Relaxed structures: amorphous SiO2/HfO2 with an oxide layer of 50% Al and 50% Tb

Each slab has the added oxide between SiO2 below and HfO2 above. Learned potentials melted, quenched and relaxed it. DFT then relaxed only its middle, for up to 12 steps.

A slab (Al4Hf24O108Si24Tb4), relaxed in r2SCAN:
164
Lattice="10.5 0 0 0 10.5 0 0 0 29" pbc="T T F"
O 2.996 5.014 5.099
O 5.246 6.572 5.439
O 5.366 3.873 5.5
Si 4.455 5.193 5.802
O 7.318 8.254 6.034
O 0.257 4.085 6.063
O 7.016 1.911 6.239
Si 1.819 4.564 6.166
O 10.146 8.079 6.388
Si 5.887 7.631 6.524
O 3.101 0.407 6.62
O 2.465 3.141 6.688
Si 5.922 2.995 6.76
O 1.563 6.036 6.83
O 4.772 8.794 6.777
Si 8.675 8.676 6.872
O 8.685 10.321 6.921
O 2.119 8.527 7.206
Si 8.118 1.306 7.272
Si 0.922 7.451 7.269
Si 3.167 1.871 7.368
O 9.255 2.443 7.383
Si 3.418 9.474 7.353
O 4.739 2.2 7.516
Si 10.026 3.853 7.517
O 4.248 5.209 7.46
O 6.521 4.073 7.851
O 9.201 5.213 7.917
O 6.17 6.789 7.898
O 8.483 7.932 8.298
Si 5.619 5.339 8.37
O 7.323 1.287 8.687
O 0.644 3.569 8.671
O 2.486 1.594 8.823
Si 9.276 6.598 8.816
O 0.328 7.123 8.762
O 3.622 9.763 8.956
Si 1.589 2.713 9.644
O 5.637 5.478 9.94
Si 7.111 0.675 10.218
O 8.951 6.087 10.304
O 5.72 10.336 10.352
O 2.385 3.84 10.488
Si 4.143 9.916 10.476
O 8.418 10.318 10.682
O 0.828 1.857 10.757
O 1.009 6.156 11.073
O 3.152 0.487 11.189
O 6.822 1.914 11.273
O 3.585 5.76 11.423
O 0.614 9.962 11.379
Si 2.122 5.07 11.518
Si 5.164 5.547 11.46
Si 9.969 6.523 11.514
O 4.018 8.603 11.456
Si 1.602 0.723 11.644
O 9.55 8.066 11.692
Si 9.534 9.675 11.745
O 5.784 4.183 12.065
Si 6.917 3.082 12.343
O 5.577 6.761 12.462
O 8.514 3.317 12.655
O 9.751 5.685 12.834
Si 4.356 7.82 12.844
O 1.894 4.69 13.07
O 1.651 1.163 13.185
O 9.232 10.244 13.21
O 3.174 7.158 13.739
O 5.065 8.882 13.869
O 6.679 3.084 14.063
Si 8.356 3.28 14.297
Al 2.373 5.746 14.364
Tb 0.14 0.678 14.503
Al 9.844 5.845 14.512
O 5.874 0.68 14.965
O 8.859 1.947 15.026
O 9.259 7.359 14.956
O 8.752 4.584 15.119
Si 5.222 9.759 15.175
O 3.312 4.667 15.389
O 0.896 5.729 15.559
Tb 5.32 3.792 15.707
O 1.348 10.077 16.007
Al 2.282 3.436 16.113
O 3.489 2.162 16.196
O 0.811 2.467 16.169
Tb 7.616 0.657 16.285
Tb 7.815 7.445 16.319
O 6.274 9.081 16.305
O 3.969 9.761 16.252
Al 2.805 0.578 16.613
O 6.098 5.744 16.637
O 9.086 9.443 16.7
O 6.544 2.547 17.018
Hf 0.311 9.548 17.613
Hf 0.558 5.887 17.682
O 1.896 4.137 17.754
O 1.286 7.766 17.895
O 9.26 6.929 17.993
O 1.636 0.722 18.059
O 9.482 0.996 18.089
Hf 5.142 9.306 18.138
Hf 0.41 2.492 18.17
O 9.765 4.208 18.209
O 4.038 7.574 18.18
O 4.12 0.65 18.284
O 4.598 4.073 18.318
Hf 5.438 6.03 18.463
O 6.679 0.257 18.596
Hf 5.526 2.173 18.649
O 6.598 7.901 18.706
O 7.073 5.555 19.526
O 1.681 5.855 19.516
Hf 8.331 0.748 19.72
Hf 2.955 4.171 19.659
Hf 8.316 7.407 19.693
Hf 2.633 7.684 19.68
Hf 2.742 0.62 19.818
O 1.727 2.507 19.785
O 7.111 2.529 19.793
Hf 8.471 4.133 19.779
O 1.594 9.424 19.834
O 9.095 9.33 20.032
O 4.204 9.365 20.131
O 9.585 2.369 20.229
O 4.167 5.877 20.211
O 4.203 2.359 20.266
O 9.486 5.847 20.33
O 3.021 0.629 21.873
O 8.272 0.629 21.862
O 3.022 4.107 21.871
O 8.273 4.106 21.863
O 3.034 7.617 21.868
O 8.285 7.617 21.858
O 0.302 0.619 22.069
O 5.55 0.619 22.068
O 0.302 4.112 22.069
O 5.551 4.112 22.067
O 0.312 7.616 22.059
O 5.561 7.617 22.056
Hf 4.446 5.865 22.35
Hf 9.698 5.864 22.345
Hf 9.698 9.366 22.344
Hf 4.434 2.366 22.359
Hf 9.685 2.365 22.352
Hf 4.445 9.367 22.352
Hf 7.035 7.615 23.444
Hf 1.776 0.617 23.459
Hf 7.029 0.618 23.451
Hf 1.777 4.112 23.458
Hf 7.029 4.112 23.451
Hf 1.783 7.614 23.452
O 3.071 2.368 23.84
O 8.322 2.367 23.831
O 3.08 5.865 23.822
O 8.33 5.864 23.814
O 3.079 9.368 23.824
O 8.33 9.369 23.813
O 0.628 2.365 23.882
O 5.88 2.367 23.88
O 0.639 5.869 23.876
O 5.89 5.87 23.872
O 0.638 9.362 23.875
O 5.891 9.364 23.874

A slab (Al4Hf24O108Si24Tb4), relaxed in r2SCAN:
164
Lattice="10.5 0 0 0 10.5 0 0 0 29" pbc="T T F"
O 10.183 8.895 5.122
O 0.717 1.18 5.345
O 9.416 6.224 5.393
O 10.373 3.712 5.471
O 7.665 4.291 5.743
O 4.187 0.811 5.84
Si 0.645 10.102 5.817
O 5.076 3.48 5.885
Si 9.2 7.764 5.888
O 7.568 8.087 5.942
O 2.51 2.918 6.022
Si 9.216 4.729 6.047
O 2.205 9.547 5.973
Si 0.905 2.618 6.148
O 4.89 8.663 6.295
Si 3.995 2.358 6.414
Si 6.223 4.49 6.491
O 5.842 6.102 6.452
Si 3.746 9.859 6.513
Si 6.169 7.696 6.751
O 10.27 10.38 7.151
O 9.73 7.758 7.423
O 9.373 4.705 7.677
O 0.59 2.769 7.768
O 4.166 2.169 8.034
O 6.368 3.982 8.018
O 3.679 10.112 8.134
Si 9.988 9.17 8.164
O 6.127 0.39 8.316
O 6.428 7.874 8.374
Si 10.389 3.931 8.69
Si 4.596 0.791 8.796
O 0.977 9.071 8.784
O 8.571 9.499 8.841
Si 7.392 0.046 9.308
O 0.951 4.976 9.309
Si 6.252 4.305 9.583
O 8.092 1.426 9.771
O 5.803 5.814 9.766
Si 6.144 7.369 9.874
O 9.975 3.161 10.033
Si 1.272 8.276 10.203
O 5.098 3.449 10.277
O 2.16 6.885 10.319
O 4.181 0.831 10.352
O 7.589 3.932 10.435
Si 8.579 2.681 10.639
O 7.603 7.453 10.579
O 4.929 8.088 10.604
Si 1.651 5.39 10.713
O 10.289 7.782 10.713
O 6.659 10.001 10.653
O 2.814 4.316 11.124
O 2.128 9.237 11.123
Si 8.872 7.829 11.47
Si 4.317 3.872 11.628
Al 3.705 8.752 11.601
Si 3.535 1.149 11.84
O 1.979 1.408 11.971
O 8.728 9.375 12.021
O 0.764 5.287 12.085
O 9.062 2.346 12.167
Si 7.219 9.959 12.157
O 4.271 2.477 12.442
O 4.979 5.073 12.46
O 4.076 10.276 12.653
O 7.087 0.901 12.808
Tb 0.867 3.045 12.845
O 8.734 6.869 12.762
O 3.741 7.799 13.074
O 6.525 8.964 13.253
Si 8.236 1.791 13.529
Al 4.547 6.325 13.528
Tb 0.047 6.118 14.09
O 7.475 2.987 14.22
O 9.304 0.876 14.349
O 9.922 4.055 14.299
Hf 4.73 9.241 14.361
O 2.26 3.397 14.468
Hf 7.878 7.713 14.484
O 9.851 8.307 14.518
O 5.713 7.158 14.7
O 3.466 5.757 14.764
Al 8.362 4.175 15.111
O 8.361 5.976 15.158
Al 9.675 9.899 15.253
Si 2.598 4.561 15.479
O 5.026 0.122 15.683
O 8.03 9.329 15.934
O 1.225 5.315 15.987
O 3.684 8.546 16.075
O 0.431 9.95 16.477
Tb 4.586 6.642 16.568
O 7.787 3.868 16.719
O 3.592 4.359 16.799
Hf 4.289 9.984 17.416
O 6.091 8.124 17.603
Hf 7.571 9.45 17.926
O 2.909 0.759 17.974
Si 0.091 9.66 18.007
Tb 0.652 5.023 18.121
O 6.058 0.297 18.221
O 9.165 5.967 18.235
O 2.622 6.335 18.248
O 9.474 8.457 18.18
O 9.457 0.359 18.358
O 5.74 5.575 18.353
Hf 7.79 4.503 18.484
O 9.688 3.49 18.848
Hf 3.836 4.597 18.803
O 1.266 9.076 18.997
O 2.077 3.639 19.164
O 4.174 8.463 19.227
O 4.526 2.889 19.408
O 7.355 2.919 19.601
Hf 5.827 7.238 19.649
Hf 2.569 1.721 19.662
O 7.481 8.427 19.739
Hf 9.308 1.806 19.791
Hf 9.185 7.194 19.785
Hf 2.418 7.581 19.769
Hf 5.939 1.515 19.855
O 0.618 6.389 20.13
O 0.697 1.094 20.259
O 7.599 5.938 20.273
O 4.099 6.036 20.326
O 4.142 0.6 20.381
O 7.709 0.583 20.366
O 2.396 1.967 21.934
O 5.895 1.964 21.935
O 9.402 1.969 21.936
O 2.394 7.216 21.933
O 5.899 7.213 21.931
O 9.406 7.219 21.934
O 2.393 4.689 22.131
O 5.895 4.686 22.128
O 9.396 4.689 22.128
O 2.397 9.939 22.134
O 5.896 9.937 22.128
O 9.398 9.939 22.133
Hf 0.647 0.554 22.421
Hf 4.146 0.553 22.419
Hf 7.645 0.551 22.42
Hf 0.645 5.806 22.417
Hf 4.143 5.801 22.413
Hf 7.644 5.801 22.415
Hf 2.392 3.216 23.52
Hf 5.893 3.215 23.519
Hf 9.396 3.218 23.52
Hf 2.397 8.465 23.52
Hf 5.896 8.463 23.517
Hf 9.399 8.467 23.522
O 0.646 1.925 23.893
O 4.144 1.92 23.893
O 7.642 1.92 23.891
O 0.642 4.367 23.946
O 4.144 4.361 23.941
O 7.644 4.362 23.942
O 0.646 7.173 23.893
O 4.147 7.168 23.886
O 7.647 7.17 23.887
O 0.648 9.615 23.95
O 4.148 9.61 23.945
O 7.644 9.611 23.945

A slab (Al4Hf24O108Si24Tb4), relaxed in r2SCAN:
164
Lattice="10.5 0 0 0 10.5 0 0 0 29" pbc="T T F"
O 1.71 0.561 5.322
O 2.025 3.406 5.449
O 2.77 6.049 5.711
O 9.518 6.581 5.701
O 8.828 3.955 5.76
O 4.935 7.755 5.825
O 2.35 8.626 5.829
O 10.242 9.147 5.795
Si 1.447 2 6.043
O 10.325 1.927 6.165
Si 1.227 9.735 6.165
O 7.623 1.511 6.27
Si 3.375 7.465 6.28
Si 2.111 4.739 6.425
O 7.717 8.217 6.376
Si 8.882 2.516 6.537
Si 9.522 5.212 6.544
Si 9.323 7.994 6.484
Si 6.15 8.318 6.796
O 0.576 4.932 6.924
O 5.924 9.937 6.888
Si 6.875 0.625 7.436
O 2.175 1.933 7.5
O 3.033 4.495 7.721
O 1.116 10.161 7.755
O 8.635 5.38 7.912
O 3.365 7.484 7.905
O 9.944 7.774 7.99
O 8.842 2.826 8.135
O 5.944 7.46 8.176
O 8.086 10.448 8.281
O 5.98 1.523 8.429
Si 1.67 0.915 8.652
Si 8.258 4.146 8.887
Si 4.543 7.228 8.995
O 6.67 3.954 9.11
O 0.082 1.208 9.217
Si 3.484 4.496 9.242
Si 9.221 0.312 9.476
O 4.506 5.716 9.54
Si 10.408 8.062 9.506
Si 5.794 2.659 9.576
O 4.25 3.134 9.624
O 1.501 8.249 9.83
O 2.555 0.7 9.95
O 9.662 9.365 10.025
O 2.141 4.736 10.112
O 4.181 8.195 10.231
O 8.949 4.378 10.343
O 9.91 6.801 10.332
O 8.289 0.893 10.65
Si 2.693 8.204 10.922
O 6.185 2.198 11.089
Si 9.54 5.575 11.275
Si 2.177 0.509 11.568
Si 1.981 5.314 11.62
Si 7.247 1.178 11.837
O 2.511 6.837 11.782
O 2.796 9.505 11.875
O 0.672 0.598 12.024
O 0.43 5.169 12.019
O 3.111 1.651 12.29
O 8.469 6.075 12.349
O 3.015 4.394 12.508
O 6.384 0.087 12.728
O 8.128 1.692 13.096
O 5.95 6.774 13.09
Si 2.606 2.909 13.18
O 1.095 2.893 13.559
Si 7.496 6.535 13.573
Tb 5.268 8.89 13.753
Tb 10.224 1.293 13.888
Tb 5.182 4.651 13.941
O 7.966 7.872 14.332
Al 6.957 1.043 14.494
O 3.575 3.047 14.493
O 7.392 5.225 14.534
O 3.336 8.645 14.541
O 6.388 2.751 14.757
O 0.818 9.847 14.819
O 9.208 3.126 15.214
O 5.535 0.09 15.265
O 8.396 0.325 15.44
Si 2.045 8.9 15.441
Al 7.613 3.755 15.493
O 4.787 5.739 15.61
Tb 9.543 8.733 15.605
O 1.152 7.566 15.846
Al 2.642 3.339 15.94
O 1.387 4.607 15.945
O 1.366 2.083 16.08
Al 0.043 3.368 16.255
O 2.539 9.585 16.88
Hf 5.096 0.409 17.217
O 3.665 3.958 17.201
O 7.085 4.304 17.157
O 9.918 4.688 17.424
Hf 1.137 6.075 17.361
O 9.724 7.245 17.436
O 6.811 9.688 17.437
O 6.591 1.731 17.493
O 10.109 9.951 17.456
O 10.011 2.075 17.616
Hf 4.81 5.737 17.555
O 3.072 6.79 17.635
O 6.579 6.911 17.63
Hf 1.363 0.686 17.733
O 3.312 1.457 17.657
Hf 8.334 0.561 17.798
Hf 8.27 5.808 18.02
O 4.674 9.535 18.686
O 1.499 4.342 18.818
Hf 3.313 3.071 19.012
Hf 6.639 3.131 19.04
Hf 3.051 8.348 18.992
Hf 6.538 8.425 19.02
Hf 10.206 3.377 19.148
Hf 10.108 8.572 19.089
O 5.038 4.406 19.152
O 1.424 9.645 19.223
O 1.175 7.091 19.339
O 8.373 9.641 19.305
O 8.354 4.404 19.446
O 8.314 1.828 19.49
O 1.379 1.872 19.455
O 4.823 7.169 19.513
O 4.966 1.876 19.552
O 8.323 7.133 19.56
O 3.105 3.006 21.165
O 6.606 3.014 21.17
O 10.099 3.01 21.159
O 3.114 8.255 21.16
O 6.621 8.262 21.164
O 10.104 8.256 21.155
O 10.107 0.483 21.349
O 3.112 0.479 21.352
O 6.611 0.483 21.359
O 3.111 5.728 21.36
O 6.609 5.734 21.367
O 10.109 5.728 21.356
Hf 1.358 1.595 21.638
Hf 8.358 1.602 21.644
Hf 1.359 6.841 21.642
Hf 4.861 6.846 21.649
Hf 8.363 6.849 21.646
Hf 4.861 1.598 21.65
Hf 10.106 4.258 22.748
Hf 3.112 9.509 22.743
Hf 6.615 9.511 22.748
Hf 10.11 9.51 22.738
Hf 3.106 4.257 22.752
Hf 6.607 4.263 22.756
O 1.351 2.961 23.113
O 4.853 2.964 23.126
O 8.359 2.968 23.122
O 1.36 8.213 23.108
O 4.865 8.214 23.119
O 8.37 8.218 23.121
O 1.361 0.155 23.163
O 4.861 0.155 23.172
O 8.363 0.161 23.17
O 1.357 5.404 23.176
O 4.854 5.407 23.18
O 8.36 5.412 23.177

A slab (Al4Hf24O108Si24Tb4), relaxed in r2SCAN:
164
Lattice="10.5 0 0 0 10.5 0 0 0 29" pbc="T T F"
O 8.546 9.016 5.215
O 9.991 1.163 5.412
O 8.214 6.169 5.445
O 1.482 3.083 5.84
O 9.409 3.753 5.857
O 6.736 4.058 6.041
Si 7.879 7.685 5.978
Si 9.007 10.452 5.966
O 2.165 5.665 6.124
O 6.249 7.796 6.134
O 7.59 0.715 6.183
Si 10.462 2.546 6.201
Si 8.198 4.75 6.287
O 3.49 7.952 6.427
O 4.088 3.887 6.461
Si 2.477 4.132 6.608
O 5.176 10.099 6.65
Si 4.969 8.501 6.872
Si 2.273 7.023 7.022
Si 5.566 3.624 7.089
O 0.841 7.789 7.071
Si 6.334 0.602 7.202
O 9.816 9.944 7.291
O 5.664 2.043 7.402
O 8.616 7.689 7.416
O 10.492 2.224 7.784
Si 10.016 8.405 7.792
O 8.33 4.993 7.904
O 2.137 4.033 8.193
O 5.89 4.426 8.488
O 2.608 6.528 8.547
O 4.992 8.235 8.46
O 6.987 0.029 8.567
Si 7.31 4.896 9.168
Si 0.052 1.764 9.306
O 7.601 2.83 9.307
Si 2.102 5.191 9.341
O 10.325 8.272 9.409
O 9.297 0.802 9.625
Si 7.711 1.277 9.572
O 1.492 1.088 9.664
O 6.772 6.313 9.811
Si 4.415 8.574 9.913
O 3.061 9.47 9.864
O 0.614 5.406 10.035
O 10.365 3.014 10.287
O 3.199 4.837 10.506
O 8.312 9.079 10.585
Si 2.119 0.005 10.697
O 8.351 4.856 10.681
O 4.148 7.268 10.79
O 5.503 9.379 10.816
Si 10.049 4.46 10.874
Si 9.905 8.82 10.893
O 7.103 0.847 11.048
Si 7.025 9.74 11.262
O 0.759 9.753 11.294
Si 7.034 5.93 11.361
Si 4.053 5.832 11.481
O 5.577 5.297 11.839
O 2.983 0.597 11.948
O 10.265 4.416 12.443
O 7.689 6.899 12.36
O 9.78 8.302 12.46
O 3.096 6.019 12.771
O 6.975 9.435 12.854
O 0.588 1.515 13.162
O 5.119 2.534 13.157
Tb 2.704 2.373 13.341
O 7.968 2.946 13.272
Tb 5.055 0.116 13.396
Al 8.162 8.193 13.518
Tb 0.479 9.834 13.776
Hf 9.905 2.945 13.855
Si 6.525 2.759 13.957
O 2.514 8.535 14.045
Si 2.858 6.91 14.139
O 1.29 3.656 14.584
O 6.569 1.274 14.738
O 1.452 6.328 14.748
O 8.913 9.456 14.652
O 3.569 1.04 14.82
O 7.309 7.187 14.791
O 4.228 6.683 14.938
O 6.426 3.951 15.107
O 9.623 4.894 15.236
O 5.081 9.218 15.152
Si 0.795 5.002 15.395
Al 5.659 7.564 15.432
O 9.619 1.681 15.534
O 1.228 10.298 15.836
Hf 7.64 5.369 15.911
Hf 8.058 0.285 15.987
Hf 3.114 9.526 15.97
Tb 4.85 2.074 16.613
Al 0.316 1.079 16.845
O 1.276 4.85 16.895
O 6.22 6.662 16.886
O 6.847 1.447 17.278
O 3.091 8.045 17.285
O 3.922 0.213 17.36
O 7.356 9.453 17.384
O 9.523 0.101 17.504
O 7.743 4.406 17.582
O 1.747 1.626 17.744
O 3.739 3.676 17.73
O 8.722 7.331 17.97
O 10.107 2.743 18.165
Al 9.052 9.134 18.325
Hf 1.392 3.635 18.428
Hf 6.748 7.375 18.698
Hf 6.686 0.479 19.002
Hf 3.131 0.722 19.138
Hf 8.744 3.785 19.146
Hf 3.623 7.67 19.142
O 0.027 8.562 19.146
O 5.294 8.749 19.071
O 4.987 1.558 19.183
O 0.003 4.977 19.315
O 5.207 6.085 19.271
Hf 4.276 4.356 19.468
Hf 9.836 6.847 19.617
O 2.694 5.579 19.658
O 7.668 2.155 19.786
O 7.914 5.856 19.846
O 7.804 9.234 19.759
O 2.662 9.337 19.795
O 2.538 2.562 19.879
O 3.799 0.48 21.447
O 3.797 3.984 21.449
O 3.799 7.483 21.447
O 9.051 0.483 21.456
O 9.048 3.986 21.456
O 9.05 7.482 21.454
O 1.271 0.488 21.647
O 6.523 0.49 21.646
O 1.27 3.987 21.644
O 6.522 3.989 21.647
O 1.272 7.486 21.646
O 6.524 7.489 21.648
Hf 2.385 2.238 21.931
Hf 7.637 2.238 21.939
Hf 2.386 5.737 21.932
Hf 7.638 5.738 21.941
Hf 2.387 9.237 21.932
Hf 7.639 9.238 21.939
Hf 5.05 0.486 23.032
Hf 10.303 0.487 23.039
Hf 5.05 3.987 23.033
Hf 10.303 3.987 23.038
Hf 5.05 7.487 23.034
Hf 10.303 7.486 23.038
O 3.755 2.235 23.402
O 9.007 2.238 23.412
O 3.757 5.739 23.404
O 9.008 5.739 23.414
O 3.757 9.235 23.405
O 9.009 9.234 23.413
O 0.949 2.238 23.46
O 6.197 2.237 23.46
O 0.95 5.736 23.458
O 6.197 5.737 23.461
O 0.949 9.238 23.459
O 6.197 9.239 23.46

A slab (Al4Hf24O108Si24Tb4), relaxed in r2SCAN:
164
Lattice="10.5 0 0 0 10.5 0 0 0 29" pbc="T T F"
O 1.194 2.421 5.229
O 9.444 0.815 5.589
O 1.853 4.984 5.612
O 3.773 2.955 5.655
O 1.628 7.661 5.707
Si 2.246 3.444 5.947
O 3.962 6.274 5.933
O 5.391 8.342 5.863
O 7.312 9.922 5.888
O 5.031 0.62 6.003
O 1.341 10.381 6.008
Si 0.433 1.247 6.051
O 9.752 8.802 6.178
Si 2.404 6.354 6.302
O 6.418 5.698 6.434
Si 0.856 8.887 6.446
Si 8.786 10.09 6.441
Si 5.823 9.786 6.477
Si 4.861 2.137 6.562
O 6.269 3.005 6.574
Si 5.295 6.881 6.577
Si 6.443 4.4 7.426
O 2.088 3.343 7.546
O 0.125 1.775 7.555
O 2.34 6.485 7.931
O 1.108 8.76 8.043
O 4.353 1.982 8.113
O 5.719 9.681 8.106
O 8.699 10.322 8.056
O 5.27 7.155 8.179
O 5.158 4.375 8.422
Si 0.986 2.712 8.535
O 7.704 4.504 8.457
Si 1.553 7.498 8.945
Si 5.941 8.342 9.034
O 0.121 3.906 9.182
Si 4.657 3.105 9.258
O 7.513 8.284 9.287
Si 8.938 4.054 9.526
Si 8.403 9.64 9.511
O 0.42 6.58 9.573
O 1.561 1.78 9.702
O 5.84 2.398 10.096
O 2.54 8.06 10.072
O 8.444 2.653 10.179
O 3.534 3.821 10.165
O 5.093 8.608 10.403
O 9.603 9.027 10.422
O 7.578 0.223 10.473
O 3.294 0.084 10.648
O 9.201 5.124 10.721
Si 7.177 1.823 10.768
Si 0.205 5.748 10.945
Si 3.574 8.998 10.873
Si 2.137 1.148 11.074
O 1.399 4.757 11.441
Si 2.828 3.964 11.631
Si 9.458 8.149 11.827
O 0.981 0.395 11.889
O 2.715 2.372 11.966
O 0.045 6.946 12.04
O 8.019 7.604 12.206
O 6.85 1.826 12.346
O 3.32 8.692 12.426
O 3.778 4.812 12.642
O 9.743 9.264 12.989
Si 0.113 0.143 13.241
Tb 7.464 10.161 13.236
O 9.395 1.198 13.382
O 8.263 4.068 13.378
Si 3.977 8.661 13.903
Si 4.413 5.502 14.002
O 4.567 7.128 14.008
O 5.024 9.905 14.02
Hf 6.724 3.001 14.107
O 1.61 3.11 14.14
O 5.967 5.015 14.148
Tb 8.04 6.244 14.123
Tb 9.944 3.134 14.427
O 7.244 8.446 14.537
O 0.982 10.498 14.534
O 6.871 1.025 14.843
O 4.816 2.646 14.914
O 9.984 5.3 15.084
O 2.973 8.784 15.154
O 3.423 5.141 15.251
Hf 2.829 3.109 15.544
Hf 5.11 0.685 15.711
O 7.914 3.191 15.838
O 3.14 1.033 15.945
Al 1.905 10.218 15.965
O 8.86 10.137 16.246
Hf 7.439 8.87 16.416
O 8.052 6.956 16.457
Al 0.242 4.995 16.587
O 1.157 3.492 16.766
Tb 3.033 7.06 16.838
O 5.495 9.505 16.95
O 0.868 0.855 17.134
O 1.798 8.971 17.255
Al 9.746 0.333 17.528
O 1.135 6.153 17.54
O 5.891 1.858 17.566
Hf 7.565 2.982 17.719
Al 8.229 5.998 17.847
O 9.485 4.751 17.863
O 4.036 5.467 17.995
O 6.882 4.969 18.061
O 9.117 1.849 18.221
O 7.413 9.02 18.549
Hf 1.238 2.222 18.645
O 3.13 2.551 18.559
O 10.076 9.539 18.705
O 3.652 7.987 18.834
Hf 5.327 9.128 19.096
Hf 2.017 9.256 19.149
O 3.761 10.493 19.163
Hf 5.324 5.47 19.328
Hf 0.265 5.714 19.34
O 8.954 6.774 19.267
Hf 4.796 1.803 19.36
O 0.907 3.892 19.82
Hf 8.836 8.663 19.809
O 6.16 0.338 19.939
O 1.27 0.552 19.871
O 5.894 3.57 19.854
O 6.116 7.279 19.875
O 1.052 7.473 19.923
O 4.882 2.068 21.518
O 10.132 2.07 21.517
O 4.881 5.571 21.517
O 10.131 5.572 21.515
O 4.88 9.069 21.516
O 10.131 9.072 21.515
O 2.16 2.062 21.713
O 7.409 2.064 21.713
O 2.159 5.561 21.712
O 7.41 5.562 21.715
O 2.159 9.063 21.712
O 7.409 9.063 21.712
Hf 1.046 0.313 22.001
Hf 6.296 0.312 22
Hf 1.047 3.812 22.001
Hf 6.297 3.814 22.002
Hf 1.047 7.313 21.999
Hf 6.297 7.313 22.001
Hf 3.632 2.062 23.103
Hf 8.883 2.063 23.102
Hf 3.632 5.562 23.102
Hf 8.883 5.563 23.101
Hf 3.632 9.061 23.1
Hf 8.882 9.062 23.101
O 2.487 0.312 23.527
O 4.928 0.314 23.473
O 7.737 0.313 23.525
O 10.178 0.318 23.474
O 2.486 3.811 23.527
O 4.927 3.817 23.474
O 7.737 3.812 23.529
O 10.178 3.818 23.471
O 2.487 7.311 23.525
O 4.928 7.317 23.474
O 7.738 7.312 23.526
O 10.178 7.318 23.471

A slab (Al4Hf24O108Si24Tb4), relaxed in r2SCAN:
164
Lattice="10.5 0 0 0 10.5 0 0 0 29" pbc="T T F"
O 4.05 3.231 5.269
O 6.595 4.036 5.341
O 1.349 4.02 5.521
O 7.47 6.649 5.532
O 6.12 1.372 5.678
O 5.039 7.69 5.687
O 3.249 5.728 5.752
Si 5.555 2.891 5.854
O 9.084 4.483 5.94
O 6.96 9.418 5.889
Si 2.902 4.169 6.002
Si 7.578 5.099 6.106
Si 6.583 7.89 6.168
O 8.576 0.774 6.36
Si 0.034 3.964 6.506
Si 3.808 7.034 6.516
Si 7.029 0.372 6.615
O 2.605 8.134 6.626
O 0.008 2.388 6.894
O 0.534 10.145 6.858
Si 9.966 0.881 7.17
O 5.448 2.96 7.46
Si 1.488 8.949 7.511
O 2.979 3.756 7.593
O 6.995 5.216 7.641
O 0.316 5.029 7.697
O 6.71 7.757 7.793
O 4.504 6.445 7.89
O 0.514 7.755 8.067
O 6.599 0.377 8.239
Si 4.164 3.02 8.417
Si 6.077 6.374 8.36
O 2.411 9.719 8.597
O 9.461 0.794 8.7
Si 0.559 6.25 8.708
O 3.743 1.508 8.825
Si 2.626 0.552 9.502
O 9.628 6.066 9.501
O 1.263 1.397 9.681
Si 6.547 0.316 9.843
O 4.574 3.848 9.766
O 1.75 6.234 9.829
O 6.104 5.998 9.919
Si 10.21 1.198 10.092
O 7.155 3.595 10.363
O 7.831 1.03 10.505
O 6.362 9.319 10.459
O 5.442 1.24 10.598
Si 5.824 4.512 10.568
O 9.67 2.631 10.689
O 9.139 8.135 10.893
O 3.154 0.144 10.976
Si 9.321 6.536 10.985
Si 8.091 2.519 11.09
O 10.127 0.048 11.235
Si 1.79 6.25 11.481
Si 4.436 0.759 11.761
O 8.234 5.818 11.893
O 0.166 6.063 11.875
Si 9.305 9.356 11.951
O 2.629 5.078 12.119
Si 6.374 9.096 12.106
O 5.624 4.768 12.162
O 2.038 7.71 12.186
O 6.135 7.622 12.626
O 7.839 9.677 12.567
O 5.148 10.061 12.648
O 7.872 2.499 12.687
O 4.126 1.866 12.867
Al 6.729 6.022 12.854
O 10.226 8.778 13.127
Si 1.307 8.5 13.447
Tb 3.6 3.953 13.681
O 2.072 9.801 13.869
Tb 9.889 5.596 13.966
Si 8.315 2.58 14.235
O 9.687 3.43 14.332
O 7.76 5.802 14.32
Tb 3.66 0.406 14.742
O 0.995 7.399 14.66
O 1.689 4.802 14.834
O 5.242 5.502 14.765
O 2.601 2.301 14.896
O 8.42 1.241 15.121
O 7.019 3.248 15.059
Al 6.782 4.955 15.473
O 5.8 10.286 15.539
O 3.924 8.386 15.659
Al 4.697 6.83 15.796
Tb 0.905 3.001 15.865
Hf 1.535 6.275 16.185
Hf 6.725 1.355 16.295
O 10.222 5.269 16.399
O 4.827 1.96 16.49
O 3.48 5.854 16.611
Al 5.216 9.085 16.666
O 6.061 7.53 16.802
O 7.273 5.333 17.096
O 2.399 0.471 17.557
O 7.361 0.173 17.822
O 10.131 2.88 17.829
O 2.227 3.436 17.833
O 7.593 2.823 17.884
Hf 9 4.697 17.97
O 10.202 10.218 18.044
Hf 3.678 1.926 18.127
O 1.548 6.488 18.192
O 4.872 9.637 18.267
Hf 9.072 1.238 18.535
O 4.764 3.829 18.591
Hf 3.511 5.397 18.594
Hf 6.857 6.84 18.647
O 9.082 6.78 18.56
O 4.99 6.516 19.083
Hf 1.297 10.405 19.17
O 5.17 1.512 19.47
Hf 1.032 3.207 19.541
Hf 6.392 3.165 19.516
Hf 6.229 10.252 19.5
O 10.275 4.798 19.593
O 7.417 4.957 19.723
Hf 0.23 6.819 19.696
O 7.194 8.478 19.826
O 0.02 1.433 19.908
O 2.467 1.613 19.894
O 1.368 8.521 19.905
O 7.629 1.42 20.012
O 2.303 4.824 20.052
O 3.924 3.218 21.584
O 9.173 3.219 21.578
O 3.921 6.716 21.577
O 9.171 6.717 21.572
O 3.926 10.221 21.583
O 9.175 10.222 21.576
O 1.393 3.219 21.778
O 6.643 3.216 21.776
O 1.39 6.719 21.767
O 6.641 6.718 21.766
O 1.396 10.221 21.777
O 6.643 10.217 21.774
Hf 2.51 1.47 22.068
Hf 7.759 1.468 22.061
Hf 2.507 4.97 22.061
Hf 7.757 4.968 22.055
Hf 2.507 8.468 22.059
Hf 7.757 8.467 22.053
Hf 5.171 3.217 23.169
Hf 10.418 3.218 23.167
Hf 5.17 6.716 23.161
Hf 10.418 6.718 23.159
Hf 5.172 10.215 23.168
Hf 10.421 10.217 23.164
O 3.873 1.471 23.547
O 9.122 1.47 23.538
O 3.872 4.971 23.539
O 9.12 4.973 23.534
O 3.873 8.466 23.534
O 9.122 8.469 23.529
O 1.064 1.469 23.591
O 6.316 1.465 23.587
O 1.063 4.971 23.585
O 6.315 4.969 23.583
O 1.065 8.465 23.584
O 6.317 8.464 23.584
